Relaxed point defects in Cu2In2ZnS5 (C2221)

Each is one defect in a periodic cell, named by the atoms that it adds and removes. Nearby atoms may have rearranged, and its site needn't be the most stable one. Unless it was free, the lattice is the bulk crystal's, which may come from another functional.

One Zn vacancy (Cu16In16S40Zn7), relaxed in r2SCAN:
79
Lattice="5.4995 0 -10.975 -5.4995 0 -10.975 8.2493 13.832 16.4625" pbc="T T T"
S -1.213 0.014 -19.204
Cu -0.001 1.399 -15.092
Cu 2.75 4.203 -15.091
S 1.374 2.796 -13.874
S 4.035 5.585 -13.779
In -2.758 1.42 -12.364
In 2.771 1.423 -12.344
S -4.287 0.014 -10.977
S 1.224 0.002 -10.985
S 1.453 5.6 -10.904
S -1.359 2.789 -10.829
S 4.122 2.825 -10.817
Cu 0 1.391 -9.603
Cu 5.5 1.433 -9.603
Cu 2.747 4.223 -9.554
S 1.359 2.789 -8.378
S 4.024 5.633 -8.341
S -1.224 0.002 -8.222
S 6.759 8.192 -8.151
In -2.771 1.423 -6.862
In -0.001 4.227 -6.852
In 5.443 4.293 -6.926
Zn 2.762 6.865 -6.897
Cu 5.544 9.611 -6.884
In 2.758 1.42 -6.842
S 4.197 8.238 -5.58
S 6.875 11.041 -5.639
S 1.444 5.599 -5.387
S 6.964 5.585 -5.428
S -1.374 2.796 -5.332
S 4.149 2.808 -5.337
Zn 5.508 6.909 -4.152
Cu 0.001 1.399 -4.114
Cu 2.75 4.182 -4.116
Zn -0.009 6.909 -4.08
In 2.75 9.602 -4.116
In 8.249 9.617 -4.116
S 1.35 2.808 -2.894
S 4.055 5.599 -2.844
S 1.302 8.238 -2.651
S 6.776 8.237 -2.685
S 4.118 11.036 -2.59
S 9.624 11.041 -2.592
In 5.5 4.227 -1.379
Cu 5.501 9.638 -1.368
Cu 8.243 12.427 -1.372
In 0.057 4.293 -1.306
Zn 2.738 6.865 -1.335
Zn 8.281 6.979 -1.347
S 4.203 8.247 -0.076
S 9.74 8.192 -0.08
S 6.886 11.027 -0.149
S 9.47 13.827 0.003
S 1.475 5.633 0.11
Cu 2.753 4.223 1.323
In 8.31 9.54 1.318
Zn 5.5 6.925 1.372
In 2.689 9.54 1.426
In 5.5 12.401 1.372
In 10.999 12.4 1.372
S 1.377 2.825 2.585
S 4.046 5.6 2.673
S 7.027 13.829 2.742
S 6.796 8.247 2.82
S 4.113 11.027 2.892
S 9.617 11.013 2.893
Zn 2.718 6.979 4.091
Cu 5.498 9.638 4.111
Cu 2.756 12.427 4.116
Cu 8.259 12.422 4.101
S 6.881 11.036 5.333
S 4.223 8.237 5.428
In 5.497 12.434 6.852
In 11.001 12.434 6.867
Cu 5.455 9.611 9.628
Cu 8.24 12.422 9.617
S 6.881 11.013 10.826
S 9.472 13.829 10.976
S 7.028 13.827 13.715
